Relaxed structures: P212121 As2O5(101) on R-3 ZnTiO3(0001)

1 cell of As2O5(101) on 4 of ZnTiO3(0001), with [010] along [10-10]; the film is strained by +3.6% and +3.3% in the plane and −1.8% along its normal. The learned potential PET-MAD placed the film on the substrate, for up to three pairs of terminations. DFT then relaxed up to 6 Å on each side of the interface, with the rest of the substrate held and the rest of the film rigid, and the same atoms of each slab alone.

The interface (40 As, 196 O, 32 Ti and 32 Zn atoms), relaxed in r2SCAN+rVV10:
300
Lattice="0 8.7805 0 -10.1388 0 0 0 0 51.2" pbc="T T F"
Zn -5.073 -0.001 6.585
Zn -0.004 -0.001 6.585
Zn -7.608 4.39 6.585
Zn -2.538 4.39 6.585
O -6.926 0.046 6.817
O -1.856 0.046 6.817
O -9.173 1.579 6.818
O -4.103 1.579 6.818
O -6.721 2.761 6.818
O -1.652 2.761 6.818
O -9.46 4.436 6.817
O -4.391 4.436 6.817
O -6.638 5.969 6.818
O -1.569 5.969 6.818
O -9.256 7.151 6.818
O -4.187 7.151 6.818
Ti -5.072 2.925 7.643
Ti -0.003 2.925 7.643
Ti -7.607 7.315 7.643
Ti -2.537 7.315 7.643
Ti -7.606 1.462 8.129
Ti -2.537 1.462 8.129
Ti -5.071 5.852 8.129
Ti -0.002 5.852 8.129
O -5.932 1.6 8.996
O -0.863 1.6 8.996
O -8.564 2.839 8.999
O -3.495 2.839 8.999
O -5.785 4.333 8.998
O -0.716 4.333 8.998
O -8.467 5.991 8.996
O -3.397 5.991 8.996
O -6.029 7.23 8.999
O -0.96 7.23 8.999
O -8.32 8.723 8.998
O -3.251 8.723 8.998
Zn -7.605 4.388 9.859
Zn -2.536 4.388 9.859
Zn -5.07 8.778 9.859
Zn -0.001 8.778 9.859
Zn -5.07 2.926 10.577
Zn 0 2.926 10.577
Zn -7.604 7.316 10.577
Zn -2.535 7.316 10.577
O -6.622 0.088 11.419
O -1.552 0.088 11.419
O -9.286 1.301 11.419
O -4.217 1.301 11.419
O -6.904 3.002 11.419
O -1.835 3.002 11.419
O -9.157 4.478 11.419
O -4.087 4.478 11.419
O -6.752 5.691 11.419
O -1.682 5.691 11.419
O -9.439 7.392 11.419
O -4.369 7.392 11.419
Ti -7.604 1.463 12.234
Ti -2.535 1.463 12.234
Ti -5.069 5.854 12.234
Ti 0 5.854 12.234
Ti -5.069 0 12.795
Ti 0 0 12.795
Ti -7.604 4.39 12.795
Ti -2.535 4.39 12.795
O -8.457 0.163 13.611
O -3.387 0.163 13.611
O -6.052 1.375 13.611
O -0.982 1.375 13.611
O -8.304 2.852 13.611
O -3.235 2.852 13.611
O -5.922 4.553 13.611
O -0.852 4.553 13.611
O -8.586 5.766 13.611
O -3.517 5.766 13.611
O -5.77 7.242 13.611
O -0.7 7.242 13.611
Zn -5.069 2.927 14.443
Zn 0 2.927 14.443
Zn -7.604 7.317 14.443
Zn -2.535 7.317 14.443
Zn -7.604 1.463 15.194
Zn -2.535 1.463 15.194
Zn -5.069 5.854 15.194
Zn 0 5.854 15.194
O -9.439 1.538 16.026
O -4.369 1.538 16.026
O -6.622 3.015 16.026
O -1.552 3.015 16.026
O -9.286 4.227 16.026
O -4.217 4.227 16.026
O -6.904 5.929 16.026
O -1.835 5.929 16.026
O -9.157 7.405 16.026
O -4.087 7.405 16.026
O -6.752 8.618 16.026
O -1.682 8.618 16.026
Ti -5.069 0 16.842
Ti 0 0 16.842
Ti -7.604 4.39 16.842
Ti -2.535 4.39 16.842
Ti -5.069 2.927 17.403
Ti 0 2.927 17.403
Ti -7.604 7.317 17.403
Ti -2.535 7.317 17.403
O -5.77 1.389 18.218
O -0.7 1.389 18.218
O -8.457 3.09 18.218
O -3.387 3.09 18.218
O -6.052 4.302 18.218
O -0.982 4.302 18.218
O -8.304 5.779 18.218
O -3.235 5.779 18.218
O -5.922 7.48 18.218
O -0.852 7.48 18.218
O -8.586 8.693 18.218
O -3.517 8.693 18.218
Zn -7.603 1.462 19.042
Zn -5.08 5.841 19.035
Zn -0.005 5.864 19.003
Zn -2.517 1.472 19.059
Zn -10.109 0.023 19.814
Zn -7.647 4.372 19.799
Zn -2.487 4.407 19.829
Zn -5.062 8.733 19.786
O -1.79 0.119 20.616
O -4.089 1.551 20.588
O -6.745 2.749 20.611
O -9.473 4.425 20.606
O -6.6 5.869 20.604
O -1.537 6.004 20.558
O -9.225 7.186 20.585
O -6.827 0.06 20.74
O -9.161 1.552 20.683
O -1.703 2.806 20.723
O -4.356 4.394 20.662
O -4.2 7.104 20.655
Ti -5.093 2.844 21.344
Ti -7.54 7.21 21.505
Ti -2.477 7.381 21.476
Ti -0.011 3.012 21.683
Ti -10.088 5.89 21.862
Ti -7.745 1.38 21.968
Ti -2.474 1.531 22.038
Ti -4.918 5.803 21.988
O -3.223 8.776 22.635
O -8.438 5.979 22.654
O -0.867 1.594 22.845
O -8.517 2.845 22.774
O -0.689 4.424 22.81
O -3.345 5.97 22.782
O -6.031 7.039 22.777
O -0.969 7.176 22.806
O -5.792 1.59 22.918
O -8.383 8.756 22.891
O -3.66 2.831 23.024
O -5.754 4.143 23.037
Zn -5.029 8.547 23.247
Zn -7.672 4.426 23.55
Zn -0.081 8.741 23.639
Zn -1.876 5.496 23.983
As -5.045 2.854 24.192
O -4.021 7.76 24.852
O -6.667 2.709 25.04
O -8.778 4.993 25.016
O -4.537 4.303 25.303
O -6.232 0.116 25.356
O -4.127 1.765 25.369
O -0.893 8.733 25.413
O -8.98 2.252 25.785
O -1.993 5.917 25.76
As -4.53 0.155 25.851
As -7.466 1.295 25.873
O -8.435 8.579 26.1
As -9.016 3.954 26.259
As -10.07 8.404 26.715
O -0.409 4.084 26.917
As -4.389 4.567 27.017
O -7.604 4.148 27.216
As -1.47 5.64 27.345
O -4.843 6.216 27.264
O -10.078 6.79 27.289
O -6.863 1.51 27.444
O -4.135 0.069 27.474
O -2.824 4.347 27.65
O -0.187 0.825 27.899
O -5.254 3.403 27.895
O -2.364 7.05 28.071
As -7.008 2.995 28.476
As -4.044 7.325 28.582
O -8.74 2.654 28.88
O -5.859 7.819 28.966
O -0.792 5.26 29.058
O -8.301 0.015 29.388
O -6.942 4.465 29.504
As -9.673 1.279 29.568
O -1.054 2.378 29.667
O -4.175 5.96 29.719
As -6.667 0.236 29.846
O -6.247 1.914 29.754
O -3.459 8.597 29.792
As -1.076 4.018 30.175
O -0.549 8.571 30.168
As -2.101 8.407 30.818
O -2.61 4.217 30.856
O -9.129 1.59 31.248
O -9.849 4.218 31.187
As -6.642 4.614 31.154
O -7.098 6.263 31.332
O -2.1 6.779 31.346
As -3.647 5.695 31.411
O -6.382 0.063 31.5
O -4.993 4.394 31.581
O -2.478 0.851 31.939
O -7.441 3.444 32.069
O -4.602 7.063 32.07
As -9.278 2.97 32.401
As -6.307 7.371 32.593
O -0.862 2.665 32.86
O -8.121 7.789 32.99
O -3.034 5.26 33.077
O -0.432 0.033 33.363
O -9.225 4.441 33.509
As -1.775 1.304 33.575
O -8.559 1.874 33.694
O -3.294 2.393 33.659
O -6.382 5.975 33.722
O -5.696 8.645 33.778
As -8.939 0.21 33.851
As -3.336 4.018 34.186
O -2.808 8.571 34.179
As -4.361 8.407 34.83
O -4.87 4.217 34.868
O -1.97 4.218 35.199
As -8.901 4.614 35.166
O -1.249 1.59 35.26
O -9.358 6.263 35.344
As -5.906 5.695 35.422
O -4.36 6.779 35.357
O -8.642 0.063 35.511
O -7.253 4.394 35.593
O -4.738 0.851 35.95
O -9.7 3.444 36.08
O -6.862 7.063 36.082
As -1.399 2.97 36.413
As -8.566 7.371 36.604
O -3.121 2.665 36.871
O -0.242 7.789 37.002
O -5.294 5.26 37.089
O -2.691 0.033 37.374
O -1.346 4.441 37.52
As -4.035 1.304 37.586
O -0.68 1.874 37.705
O -5.554 2.393 37.671
O -8.641 5.975 37.733
O -7.956 8.645 37.789
As -1.06 0.21 37.862
As -5.595 4.018 38.197
O -5.068 8.571 38.191
As -6.621 8.407 38.841
O -7.129 4.217 38.879
O -4.255 4.248 39.25
As -1.022 4.614 39.177
O -3.521 1.596 39.28
O -1.402 6.301 39.28
As -8.162 5.703 39.431
O -6.648 6.782 39.376
O -0.732 0.091 39.508
O -9.517 4.428 39.642
O -6.986 0.828 39.94
O -1.836 3.45 40.081
O -9.095 7.07 40.107
As -3.68 2.97 40.453
As -0.669 7.405 40.569
O -5.409 2.611 40.832
O -2.555 7.798 40.943
O -7.529 5.251 41.162
O -8.018 2.405 41.388
As -6.431 1.326 41.584
O -0.824 5.941 41.628
O -5.017 0.06 41.673
O -2.907 1.835 41.702
O -3.598 4.327 41.662
As -3.323 0.187 41.889
O -0.175 8.551 41.861
As -7.85 3.909 42.134
O -7.41 8.691 42.253
As -8.971 8.48 42.997
O -6.42 3.543 43.144
O -9.209 4.239 43.13
As -0.209 5.672 43.2
O -8.876 6.716 43.233
O -6.352 2.117 43.27
As -3.133 4.373 43.331
O -1.384 4.35 43.539
O -3.506 6.087 43.481
O -2.925 8.681 43.529
O -9.289 0.636 44.254
O -0.995 6.782 44.335
O -3.816 3.392 44.394
As -2.725 7.229 44.599

The strained slab of P212121 As2O5(101) alone (40 As and 100 O atoms), relaxed in r2SCAN+rVV10:
140
Lattice="0 8.7805 0 -10.1388 0 0 0 0 33.6" pbc="T T F"
As -5.019 2.88 6.723
O -6.739 2.417 7.001
O -3.898 7.779 6.954
O -8.617 5.037 7.064
O -4.205 1.724 7.803
O -4.796 4.322 7.797
O -6.32 8.76 7.792
As -4.576 0.009 7.992
O -1.372 6.515 8.041
As -7.497 1.295 8.138
O -8.979 2.331 8.108
O -1.277 7.951 8.149
O -8.637 8.643 8.206
As -8.902 4.097 8.328
O -0.323 4.296 9.079
As -10 8.293 9.186
O -7.544 4.183 9.447
As -4.405 4.622 9.438
O -4.817 6.272 9.608
O -6.844 1.584 9.693
O -2.712 4.477 9.654
As -1.287 5.726 9.726
O -4.106 8.757 9.659
O -9.82 6.792 9.923
O -0.215 0.84 10.167
O -5.176 3.465 10.389
O -2.295 7.026 10.467
As -7.056 3.045 10.746
As -4.022 7.394 10.852
O -8.78 2.684 11.158
O -5.856 7.886 11.26
O -0.737 5.238 11.38
O -8.318 0.053 11.653
O -7.022 4.497 11.81
As -9.681 1.312 11.87
O -6.314 1.958 12.049
O -1.075 2.391 11.953
O -4.158 5.997 12.007
As -6.679 0.273 12.143
O -3.441 8.652 12.063
As -1.083 4.029 12.472
O -0.556 8.582 12.466
As -2.109 8.418 13.116
O -2.618 4.228 13.154
O -9.136 1.601 13.546
O -9.857 4.229 13.485
As -6.649 4.625 13.452
O -7.105 6.274 13.63
O -2.108 6.79 13.643
As -3.654 5.706 13.709
O -6.389 0.074 13.797
O -5 4.405 13.879
O -2.485 0.861 14.237
O -7.448 3.455 14.367
O -4.609 7.074 14.368
As -9.286 2.981 14.699
As -6.314 7.382 14.89
O -0.869 2.676 15.158
O -8.129 7.8 15.288
O -3.042 5.271 15.375
O -0.439 0.044 15.66
O -9.233 4.452 15.807
As -1.782 1.315 15.872
O -8.566 1.885 15.992
O -3.302 2.404 15.957
O -6.389 5.986 16.02
As -8.947 0.221 16.148
O -5.704 8.655 16.076
As -3.343 4.029 16.484
O -2.816 8.582 16.477
As -4.369 8.418 17.128
O -4.877 4.228 17.166
O -1.978 4.229 17.497
As -8.909 4.625 17.463
O -1.257 1.601 17.558
O -9.365 6.274 17.642
As -5.914 5.706 17.72
O -4.367 6.79 17.655
O -8.649 0.074 17.809
O -7.26 4.405 17.891
O -4.745 0.861 18.248
O -9.708 3.455 18.378
O -6.869 7.074 18.38
As -1.407 2.981 18.711
As -8.574 7.382 18.902
O -3.129 2.676 19.169
O -0.25 7.8 19.3
O -5.302 5.271 19.387
O -2.699 0.044 19.672
O -1.354 4.452 19.818
As -4.042 1.315 19.884
O -0.687 1.885 20.003
O -5.561 2.404 19.968
O -8.649 5.986 20.031
O -7.963 8.655 20.087
As -1.067 0.221 20.16
As -5.603 4.029 20.495
O -5.075 8.582 20.488
As -6.628 8.418 21.139
O -7.137 4.228 21.177
O -4.262 4.259 21.548
As -1.03 4.625 21.475
O -3.528 1.607 21.578
O -1.409 6.312 21.578
As -8.17 5.714 21.729
O -6.656 6.793 21.674
O -0.739 0.102 21.806
O -9.524 4.439 21.94
O -6.993 0.839 22.238
O -1.843 3.461 22.379
O -9.102 7.081 22.405
As -3.687 2.981 22.751
As -0.677 7.416 22.866
O -5.417 2.622 23.13
O -2.563 7.809 23.241
O -7.537 5.262 23.46
O -8.025 2.416 23.686
As -6.439 1.337 23.882
O -0.832 5.952 23.925
O -5.025 0.071 23.971
O -2.914 1.846 24
O -3.605 4.338 23.96
As -3.33 0.198 24.187
O -0.183 8.562 24.159
As -7.857 3.919 24.432
O -7.418 8.702 24.551
As -8.979 8.491 25.294
O -6.428 3.554 25.441
O -9.217 4.25 25.428
As -0.216 5.683 25.497
O -8.883 6.727 25.53
O -6.36 2.128 25.568
As -3.14 4.384 25.629
O -1.392 4.361 25.837
O -3.513 6.097 25.779
O -2.932 8.692 25.827
O -9.297 0.647 26.552
O -1.002 6.792 26.633
O -3.824 3.403 26.692
As -2.732 7.24 26.897
